Relaxed point defects in Fe4GeC12O12S4 (P-1)

Each is one defect in a periodic cell, named by the atoms that it adds and removes. Nearby atoms may have rearranged, and its site needn't be the most stable one. Unless it was free, the lattice is the bulk crystal's, which may come from another functional.

One O vacancy (C48Fe16Ge4O47S16), relaxed in r2SCAN+rVV10:
131
Lattice="6.0059 10.1519 0.061 -7.018 -13.022 11.9421 23.5116 10.2107 0.1822" pbc="T T T"
O 15.799 6.992 0.132
O 27.106 18.428 0.249
O 2.424 2.025 0.271
O 6.689 6.867 0.433
O 17.181 12.341 0.456
O 9.134 9.308 0.644
O 17.894 9.376 0.715
C 8.053 2.854 0.843
C 12.111 7.395 0.86
C 22.829 13.112 1.183
C 26.841 17.869 1.215
S 9.806 5.825 1.472
C 9.243 8.631 1.56
C 17.985 8.719 1.649
O 14.854 9.611 1.582
O 0.179 -0.511 1.652
S 24.629 16.064 1.729
C 14.517 10.641 1.957
O 4.9 4.688 2.205
C 23.364 10.733 2.209
Fe 8.005 2.086 2.439
O 13.723 4.616 2.353
C 12.919 5.429 2.395
C 4.143 5.528 2.379
Fe 11.686 6.706 2.423
O 5.194 1.315 2.484
C 6.295 1.623 2.469
Fe 20.447 6.887 2.656
Fe 22.86 12.321 2.769
Fe 9.427 7.557 2.946
C 21.161 11.828 2.87
O 20.069 11.501 2.951
Fe 18.142 7.674 3.065
S 10.108 2.376 3.307
Ge 9.575 4.542 3.279
C 7.719 7.299 3.347
C 12.462 8.047 3.261
C 16.427 7.35 3.377
O 15.315 7.139 3.549
O 6.612 7.151 3.593
C 21.293 8.114 3.596
S 24.988 12.658 3.567
Ge 24.397 14.815 3.57
S 7.517 3.865 3.803
O 12.898 8.969 3.78
C 3.704 -1.255 4.002
S 16.372 3.915 4.127
O 21.785 8.943 4.215
C 18.322 9.037 4.179
S 10.592 6.189 4.386
S 19.304 6.393 4.583
O 3.89 -0.397 4.733
Fe 8.488 2.113 4.89
O 18.433 9.901 4.917
C 9.073 0.467 5.133
O 12.73 3.435 5.056
O 3.997 3.861 5.065
Fe 23.42 12.287 5.185
C 0.598 0.471 5.26
O 15.445 9.545 5.326
O 1.017 -0.582 5.419
C 6.902 1.677 5.529
C 21.863 11.695 5.778
O 5.867 1.384 5.922
C 13.188 4.056 5.904
C 4.418 4.418 5.975
O 20.86 11.27 6.128
O 1.674 -4.079 6.262
C 9.208 2.916 6.297
O 13.005 7.616 6.259
O 16.826 7.322 6.394
C 18.049 2.994 6.538
C 13.362 6.568 6.55
C 0.652 -4.4 6.665
C 16.136 6.751 7.14
O 21.512 7.979 7.064
O 9.686 3.445 7.195
Fe 13.926 5.029 7.185
C 21.931 6.928 7.237
Fe -0.912 -4.898 7.321
O 3.98 -2.456 7.335
O 18.444 3.594 7.431
S 3.149 1.084 7.843
C 15.462 5.94 7.915
S 11.966 1.055 7.996
C 4.112 -1.609 8.091
O 0.737 -1.571 8.226
O 9.305 -1.123 8.202
O 18.804 7.42 8.295
S 0.142 -6.634 8.366
S 14.95 3.355 8.37
O 7.1 0.374 8.58
C 1.225 -0.736 8.839
C 6.02 0.096 8.836
C 18.873 8.456 8.775
Ge -1.886 -7.406 8.921
C 9.855 -0.418 8.916
O 15.887 0.197 8.917
S 12.46 4.991 8.852
S -2.477 -5.25 8.95
Ge 12.908 2.784 9.03
Fe 4.344 -0.287 9.244
C 14.782 0.07 9.179
Fe 14.596 5.32 9.48
O 2.426 -4.03 9.579
Fe 13.074 -0.181 9.594
Fe -3.945 -9.654 9.717
Fe -0.357 -4.883 9.748
C 1.338 -4.372 9.654
Fe 10.776 0.695 9.913
C 9.607 2.028 10.014
C 8.341 -3.247 10.125
C 18.339 1.833 10.069
O 8.857 2.885 10.118
O 17.546 2.641 10.225
C -0.875 -3.293 10.296
O 8.111 -2.241 10.627
C 4.622 -1.404 10.586
S -2.085 -8.754 10.697
O 22.303 7.95 10.849
S 12.603 1.642 10.919
C 13.292 -1.128 11.062
C 14.7 4.595 11.096
C -4.328 -10.472 11.23
C -0.345 -5.669 11.338
C 10.39 -0.132 11.419
O 4.818 -2.119 11.458
O 5.378 -5.186 11.783
O 7.054 0.443 11.795
O 13.434 -1.763 12.003
O 15.768 0.568 12.084

One interstitial H atom (C24Fe8Ge2HO24S8, charge +1), loosely relaxed in r2SCAN+rVV10:
67
Lattice="8.7529 0.0294 0.0606 -2.7469 10.1226 0.0005 -1.0121 -2.87 12.0031" pbc="T T T"
O 2.366 2.125 0.224
O 6.757 6.849 0.303
O 0.342 9.279 0.577
C -0.676 2.853 0.808
C 3.328 7.474 0.883
O -2.649 9.506 1.288
S 1.088 5.786 1.417
C 0.458 8.585 1.49
C -0.233 0.413 1.664
O 4.995 4.62 2.161
O 5.122 1.395 2.33
C 6.237 1.65 2.315
C 4.18 5.423 2.296
Fe -0.756 1.969 2.371
Fe 2.932 6.688 2.423
Fe 0.649 7.505 2.886
S 1.383 2.285 3.206
Ge 0.851 4.501 3.224
C -1.069 7.239 3.263
C 3.749 7.975 3.314
O -2.189 7.086 3.49
H 7.837 1.049 3.754
S -1.216 3.729 3.768
O 4.221 8.87 3.874
C 0.932 8.876 3.977
S 1.816 6.167 4.355
O 3.869 -0.349 4.673
Fe -0.208 1.968 4.841
O 3.999 3.746 4.991
C 0.55 0.4 5.281
O 0.991 -0.635 5.49
C 6.982 1.596 5.682
C 4.447 4.346 5.874
O 5.938 1.292 6.037
O -0.982 5.958 6.139
C 0.503 2.923 6.183
C -2.023 5.665 6.542
O 4.122 7.918 6.718
C 4.51 6.853 6.934
O 0.94 3.556 7.031
Fe 5.149 5.227 7.242
O 1.169 7.685 7.294
S 3.168 1.102 7.774
C 4.089 -1.588 8.05
O 0.8 -1.596 8.17
S 6.187 3.516 8.344
O 7.184 0.227 8.601
C 1.259 -0.73 8.778
C 6.068 0.042 8.826
Ge 4.138 2.773 8.902
S 3.593 4.95 8.882
Fe 4.358 -0.26 9.199
O -0.225 6.056 9.518
C -1.331 5.739 9.554
Fe 2.064 0.543 9.706
Fe 5.709 5.29 9.685
C 0.85 1.839 9.827
O 0.063 2.672 9.949
C 5.207 6.901 10.196
O 7.634 -2.169 10.552
C 4.554 -1.358 10.568
S 3.922 1.44 10.697
C 1.655 -0.242 11.231
C 5.717 4.492 11.272
O 4.697 -2.05 11.481
O -1.676 0.517 11.799
O 2.581 5.119 11.891

One interstitial H atom (C24Fe8Ge2HO24S8, charge -3), loosely relaxed in r2SCAN+rVV10:
67
Lattice="8.7529 0.0294 0.0606 -2.7469 10.1226 0.0005 -1.0121 -2.87 12.0031" pbc="T T T"
O 2.595 2.189 0.231
O 6.691 6.774 0.58
O 0.424 9.322 0.581
C -0.725 2.696 0.791
C 3.251 7.493 0.87
H 7.822 -0.229 1.157
S 1.04 5.787 1.422
C 0.46 8.613 1.487
C -0.251 0.266 1.818
O 4.869 4.553 2.063
O 0.752 -0.343 2.166
C 4.101 5.392 2.248
O 5.227 1.085 2.425
Fe -0.779 2.021 2.395
Fe 2.896 6.695 2.4
C 6.314 1.497 2.455
Fe 0.625 7.521 2.874
S 1.338 2.315 3.188
Ge 0.787 4.467 3.243
C -1.097 7.244 3.236
C 3.724 7.965 3.309
O -2.21 7.073 3.469
S -1.266 3.85 3.765
O 4.187 8.846 3.891
C 0.836 8.869 3.995
S 1.781 6.182 4.339
O 3.715 -0.379 4.733
O 3.852 3.635 4.747
Fe -0.225 2.082 4.85
C 0.413 0.469 5.154
O 0.812 -0.596 5.362
C 6.931 1.593 5.433
C 4.263 4.11 5.741
O 5.883 1.233 5.768
O -1.141 6.128 6.134
C 0.429 2.971 6.241
C -2.202 5.737 6.438
O 3.936 7.808 6.564
C 4.35 6.719 6.688
Fe 5.003 5.139 6.969
O 0.836 3.549 7.158
O 1.048 7.785 7.264
S 3.169 1.23 7.739
C 4.04 -1.482 7.994
O 0.757 -1.52 8.17
S 6.238 3.569 8.248
O 7.192 0.274 8.457
C 6.074 0.128 8.703
C 1.249 -0.656 8.754
Ge 4.202 2.997 8.831
S 3.596 5.106 8.91
Fe 4.375 -0.157 9.121
Fe 2.091 0.611 9.665
C -1.334 5.626 9.75
O -0.222 5.975 9.653
C 0.865 1.877 9.839
O 0.059 2.685 10.01
Fe 5.762 5.147 9.958
C -3.372 6.723 10.402
C 4.605 -1.252 10.488
S 3.962 1.546 10.608
O -0.874 -2.302 10.733
C 1.781 -0.18 11.212
O 4.742 -1.959 11.391
C 5.619 4.216 11.451
O -1.712 0.322 11.739
O 2.451 5.161 11.875

One interstitial H atom (C24Fe8Ge2HO24S8, atomic moments summing to 0.9 μB), loosely relaxed in r2SCAN+rVV10:
67
Lattice="8.7529 0.0294 0.0606 -2.7469 10.1226 0.0005 -1.0121 -2.87 12.0031" pbc="T T T"
O 2.408 2.078 0.185
O 6.707 6.846 0.327
O 0.311 9.254 0.589
C -0.663 2.934 0.72
C 3.28 7.444 0.874
O -2.716 9.517 1.27
S 1.033 5.78 1.43
C 0.426 8.572 1.512
C -0.282 0.441 1.639
O 4.93 4.58 2.123
O 5.131 1.375 2.278
C 6.249 1.649 2.274
Fe -0.769 2.004 2.293
C 4.126 5.391 2.275
Fe 2.891 6.667 2.415
Fe 0.622 7.494 2.906
S 1.426 2.283 3.191
Ge 0.8 4.44 3.233
C -1.092 7.233 3.297
C 3.726 7.952 3.308
O -2.211 7.08 3.534
H 7.874 1.165 3.755
S -1.267 3.751 3.78
O 4.201 8.835 3.881
C 0.935 8.862 3.995
S 1.779 6.133 4.346
O 3.903 -0.373 4.695
Fe -0.17 2.003 4.918
O 4.061 3.758 4.993
C 0.562 0.438 5.305
O 1.015 -0.604 5.497
C 7.03 1.6 5.709
C 4.495 4.354 5.882
O 5.979 1.295 6.069
C 0.581 3.01 6.247
O -0.954 6.007 6.2
C -1.995 5.686 6.578
O 4.127 7.91 6.739
C 4.525 6.848 6.95
O 1.014 3.607 7.133
Fe 5.177 5.231 7.269
O 1.181 7.699 7.266
S 3.19 1.114 7.763
C 4.1 -1.577 8.025
O 0.803 -1.6 8.174
S 6.2 3.51 8.363
O 7.196 0.219 8.615
C 1.265 -0.723 8.764
C 6.077 0.041 8.826
Ge 4.151 2.771 8.897
S 3.6 4.938 8.887
Fe 4.364 -0.26 9.182
O -0.225 6.059 9.543
C -1.33 5.734 9.588
Fe 2.079 0.548 9.685
Fe 5.714 5.282 9.704
C 0.86 1.838 9.82
O 0.078 2.673 9.956
C 5.205 6.896 10.203
O 7.627 -2.167 10.526
C 4.551 -1.385 10.534
S 3.927 1.437 10.682
C 1.674 -0.262 11.202
C 5.692 4.49 11.297
O 4.675 -2.116 11.417
O -1.704 0.525 11.667
O 2.521 5.066 11.865

Mn in place of one Fe atom (C24Fe7Ge2MnO24S8, charge +3, atomic moments summing to 3.5 μB), loosely relaxed in r2SCAN+rVV10:
66
Lattice="8.7529 0.0294 0.0606 -2.7469 10.1226 0.0005 -1.0121 -2.87 12.0031" pbc="T T T"
O 2.435 2.349 0.318
O 6.709 6.861 0.328
C -0.735 2.833 0.741
C 3.248 7.3 0.703
O 0.301 9.367 0.822
O -2.696 9.526 1.34
S 0.932 5.811 1.45
C -0.264 0.443 1.717
C 0.368 8.627 1.694
O 5.027 4.679 2.138
C 4.186 5.452 2.242
Fe -0.738 2.045 2.344
Fe 2.842 6.644 2.316
O 5.151 1.372 2.401
C 6.262 1.655 2.381
Mn 0.55 7.405 3.102
C 3.644 8.015 3.138
S 1.393 2.252 3.201
Ge 0.848 4.441 3.235
C -1.3 7.284 3.273
O -2.429 7.16 3.417
O 4.062 8.948 3.664
S -1.206 3.724 3.801
C 0.921 8.892 4.184
S 1.895 6.071 4.361
O 3.896 -0.315 4.828
Fe -0.128 2.02 4.865
O 4.176 3.673 4.88
C 0.553 0.405 5.249
O 0.943 -0.651 5.473
C 7.035 1.559 5.59
C 4.576 4.302 5.757
O 5.995 1.244 5.959
O -0.961 6.055 6.099
C 0.494 2.888 6.298
C -1.991 5.701 6.469
O 4.095 7.864 6.489
C 4.485 6.815 6.751
O 0.907 3.492 7.183
Fe 5.175 5.212 7.168
O 1.232 7.667 7.251
S 3.186 1.11 7.758
C 4.155 -1.589 7.981
O 0.843 -1.557 8.287
S 6.256 3.557 8.292
O 7.232 0.186 8.55
C 6.121 0.007 8.781
S 3.643 4.992 8.812
C 1.283 -0.659 8.853
Ge 4.201 2.795 8.854
Fe 4.393 -0.243 9.136
Fe 2.109 0.663 9.731
Fe 5.743 5.263 9.693
C -1.27 5.695 9.678
O -0.167 6.01 9.698
C 0.802 1.884 9.836
O -0.03 2.662 9.983
C 5.228 6.877 10.253
C 4.603 -1.37 10.513
O 7.646 -2.198 10.593
S 4.014 1.448 10.658
C 1.691 -0.054 11.306
C 5.72 4.493 11.296
O 4.718 -2.079 11.409
O -1.737 0.468 11.713
O 2.486 4.84 11.664

Mn in place of one Fe atom (C24Fe7Ge2MnO24S8, charge +1), loosely relaxed in r2SCAN+rVV10:
66
Lattice="8.7529 0.0294 0.0606 -2.7469 10.1226 0.0005 -1.0121 -2.87 12.0031" pbc="T T T"
O 2.381 2.069 0.172
O 6.741 6.861 0.301
O 0.271 9.243 0.608
C -0.847 2.905 0.688
C 3.327 7.45 0.847
O 5.94 9.596 1.314
S 1.106 5.768 1.428
C 0.414 8.542 1.51
C -0.357 0.493 1.614
O 4.996 4.595 2.118
Fe -0.796 2.105 2.269
C 4.192 5.407 2.261
O 5.099 1.439 2.408
C 6.203 1.737 2.353
Fe 2.943 6.67 2.394
Fe 0.646 7.452 2.895
S 1.314 2.142 3.072
Ge 0.85 4.442 3.218
C -1.068 7.203 3.299
C 3.773 7.971 3.279
O -2.187 7.066 3.536
S -1.227 3.758 3.76
O 4.252 8.871 3.818
C 0.957 8.82 3.993
S 1.844 6.12 4.316
O 3.924 -0.413 4.686
Mn 0.001 2.173 4.887
O 4.021 3.72 4.965
C 0.762 0.607 5.367
C 7.17 1.556 5.509
O 1.14 -0.462 5.571
O 6.133 1.163 5.819
C 4.466 4.317 5.852
O -0.974 5.953 6.148
C 0.367 2.976 6.455
C -2.016 5.645 6.538
O 4.115 7.884 6.682
C 4.51 6.823 6.9
Fe 5.151 5.2 7.231
O 1.166 7.684 7.255
O 0.743 3.559 7.376
S 3.163 1.103 7.734
C 4.085 -1.59 8.012
O 0.782 -1.62 8.149
S 6.181 3.479 8.33
O 7.167 0.217 8.552
C 1.24 -0.744 8.741
C 6.052 0.035 8.782
Ge 4.13 2.769 8.887
S 3.575 4.946 8.864
Fe 4.339 -0.261 9.164
O -0.228 6.044 9.524
C -1.332 5.718 9.55
Fe 2.057 0.527 9.67
Fe 5.704 5.271 9.667
C 0.814 1.793 9.848
O 0.012 2.596 10.045
C 5.205 6.888 10.171
O 7.629 -2.179 10.514
C 4.547 -1.364 10.532
S 3.898 1.426 10.677
C 1.654 -0.284 11.182
C 5.706 4.49 11.262
O 4.679 -2.05 11.451
O -1.836 0.565 11.674
O 2.569 5.092 11.851

Mn in place of one Fe atom (C24Fe7Ge2MnO24S8, charge -1), loosely relaxed in r2SCAN+rVV10:
66
Lattice="8.7529 0.0294 0.0606 -2.7469 10.1226 0.0005 -1.0121 -2.87 12.0031" pbc="T T T"
O 2.443 2.088 0.184
O 6.714 6.819 0.314
O 0.315 9.274 0.538
C -0.744 2.735 0.835
C 3.302 7.535 0.861
S 1.076 5.816 1.44
O -2.708 9.45 1.412
C 0.438 8.614 1.477
C -0.238 0.384 1.829
O 4.927 4.631 2.097
C 4.141 5.46 2.255
Mn -0.711 1.981 2.43
Fe 2.928 6.755 2.393
O 5.217 1.159 2.466
C 6.324 1.517 2.484
Fe 0.638 7.558 2.878
S 1.449 2.349 3.234
Ge 0.842 4.478 3.243
C -1.067 7.248 3.265
C 3.76 7.999 3.339
O -2.181 7.058 3.495
S -1.189 3.802 3.793
O 4.224 8.837 3.98
C 0.905 8.9 4.007
S 1.82 6.217 4.323
O 3.832 -0.37 4.759
Fe -0.11 2.099 4.933
O 4.096 3.808 4.941
C 0.505 0.473 5.171
O 0.901 -0.605 5.332
C 7.059 1.603 5.529
C 4.518 4.393 5.84
O 6.006 1.277 5.891
O -0.948 6.083 6.222
C 0.572 2.996 6.293
C -1.984 5.731 6.581
O 4.114 7.942 6.794
C 4.527 6.88 6.968
O 0.995 3.565 7.216
Fe 5.18 5.258 7.248
O 1.194 7.67 7.338
S 3.175 1.099 7.738
O 0.784 -1.573 8.138
C 4.105 -1.579 8.069
S 6.18 3.505 8.317
O 7.19 0.254 8.621
C 1.245 -0.703 8.74
C 6.072 0.073 8.834
Ge 4.142 2.778 8.858
S 3.596 4.951 8.859
Fe 4.357 -0.234 9.193
O -0.23 6.03 9.531
C -1.336 5.705 9.574
Fe 2.059 0.56 9.667
Fe 5.709 5.262 9.692
C 0.826 1.839 9.821
O 0.027 2.654 9.98
C 5.206 6.872 10.21
O 7.627 -2.194 10.536
C 4.552 -1.328 10.575
S 3.906 1.481 10.658
C 1.68 -0.249 11.196
C 5.69 4.458 11.283
O 4.663 -2.042 11.472
O -1.785 0.371 11.784
O 2.54 5.161 11.851

Mn in place of one Fe atom (C24Fe7Ge2MnO24S8, atomic moments summing to 0.9 μB), loosely relaxed in r2SCAN+rVV10:
66
Lattice="8.7529 0.0294 0.0606 -2.7469 10.1226 0.0005 -1.0121 -2.87 12.0031" pbc="T T T"
O 2.43 2.095 0.209
O 6.722 6.843 0.324
O 0.334 9.256 0.585
C -0.784 2.791 0.723
C 3.305 7.484 0.874
O -2.692 9.522 1.279
S 1.088 5.779 1.443
C 0.45 8.573 1.505
C -0.225 0.458 1.665
O 4.968 4.612 2.134
Mn -0.696 2.047 2.326
C 4.17 5.429 2.281
O 5.221 1.253 2.409
C 6.325 1.597 2.376
Fe 2.932 6.703 2.417
Fe 0.647 7.497 2.902
Ge 0.853 4.453 3.244
S 1.431 2.277 3.257
C -1.067 7.224 3.284
C 3.761 7.988 3.318
O -2.184 7.065 3.519
S -1.203 3.765 3.798
O 4.237 8.866 3.895
C 0.93 8.853 4.01
S 1.824 6.162 4.344
O 3.869 -0.398 4.736
Fe -0.101 2.11 4.959
O 4.065 3.781 4.973
C 0.575 0.497 5.294
O 0.974 -0.571 5.458
C 7.046 1.63 5.6
O 5.991 1.298 5.918
C 4.494 4.373 5.867
O -0.957 6.039 6.209
C 0.503 3.01 6.387
C -1.997 5.708 6.582
O 4.12 7.93 6.742
C 4.52 6.868 6.948
O 0.907 3.624 7.275
Fe 5.169 5.249 7.257
O 1.184 7.69 7.291
S 3.16 1.121 7.754
C 4.094 -1.571 8.037
O 0.794 -1.588 8.159
S 6.172 3.509 8.344
O 7.174 0.247 8.578
C 1.25 -0.717 8.763
C 6.06 0.065 8.807
Ge 4.134 2.784 8.89
S 3.599 4.949 8.881
Fe 4.347 -0.238 9.179
O -0.221 6.045 9.543
C -1.326 5.722 9.582
Fe 2.061 0.552 9.691
Fe 5.714 5.28 9.701
C 0.823 1.824 9.85
O 0.023 2.639 10.01
C 5.209 6.896 10.197
O 7.629 -2.166 10.514
C 4.547 -1.349 10.544
S 3.911 1.456 10.679
C 1.677 -0.255 11.216
C 5.698 4.484 11.293
O 4.668 -2.063 11.441
O -1.811 0.445 11.69
O 2.539 5.115 11.868

Mn in place of one Fe atom (C24Fe7Ge2MnO24S8, charge +5), relaxed in r2SCAN+rVV10:
66
Lattice="8.7529 0.0294 0.0606 -2.7469 10.1226 0.0005 -1.0121 -2.87 12.0031" pbc="T T T"
O 6.697 6.839 0.282
O 2.462 2.61 0.477
C 3.06 7.134 0.499
C -0.785 2.841 0.721
O 0.739 9.29 1.058
O -2.476 9.621 1.24
S 0.823 5.671 1.479
C -0.105 0.51 1.617
C 0.68 8.505 1.895
O 4.981 4.703 2.058
C 4.126 5.463 2.108
Fe 2.756 6.599 2.187
Fe -0.657 2.075 2.319
O 5.229 1.408 2.399
C 6.336 1.679 2.357
C 3.622 8.008 2.919
C -1.307 7.365 3.078
O -2.446 7.268 3.17
Mn 0.506 7.268 3.217
Ge 0.892 4.343 3.256
S 1.383 2.09 3.351
O 4.031 8.972 3.383
S -1.198 3.669 3.84
S 2.041 6.02 4.307
C 0.688 8.658 4.395
O 4.239 3.653 4.836
O 3.632 -0.517 5.008
Fe -0.135 2.047 5.004
C 0.512 0.424 5.494
O 0.822 -0.65 5.731
C 6.989 1.604 5.68
C 4.62 4.31 5.699
O 5.933 1.269 5.965
O -1.016 6.141 5.965
O 4.049 7.863 6.33
C -2.022 5.758 6.366
C 0.379 2.928 6.462
C 4.437 6.826 6.624
Fe 5.161 5.244 7.111
O 0.78 3.572 7.321
O 1.266 7.671 7.293
S 3.114 1.144 7.8
C 4.171 -1.545 7.972
S 6.258 3.642 8.258
O 0.861 -1.514 8.47
O 7.224 0.211 8.53
C 6.114 0.036 8.766
Ge 4.186 2.872 8.849
S 3.68 5.13 8.781
C 1.284 -0.591 9.003
Fe 4.385 -0.166 9.113
Fe 5.752 5.298 9.689
C -1.243 5.696 9.719
Fe 2.105 0.782 9.815
O -0.137 5.984 9.759
C 0.72 1.912 9.883
O -0.149 2.647 10.021
C 5.25 6.91 10.289
C 4.625 -1.315 10.48
O 7.675 -2.167 10.634
S 4.048 1.484 10.66
C 5.737 4.513 11.276
O 4.756 -2.036 11.36
C 1.705 0.15 11.439
O 2.234 4.588 11.421
O -1.836 0.473 11.696
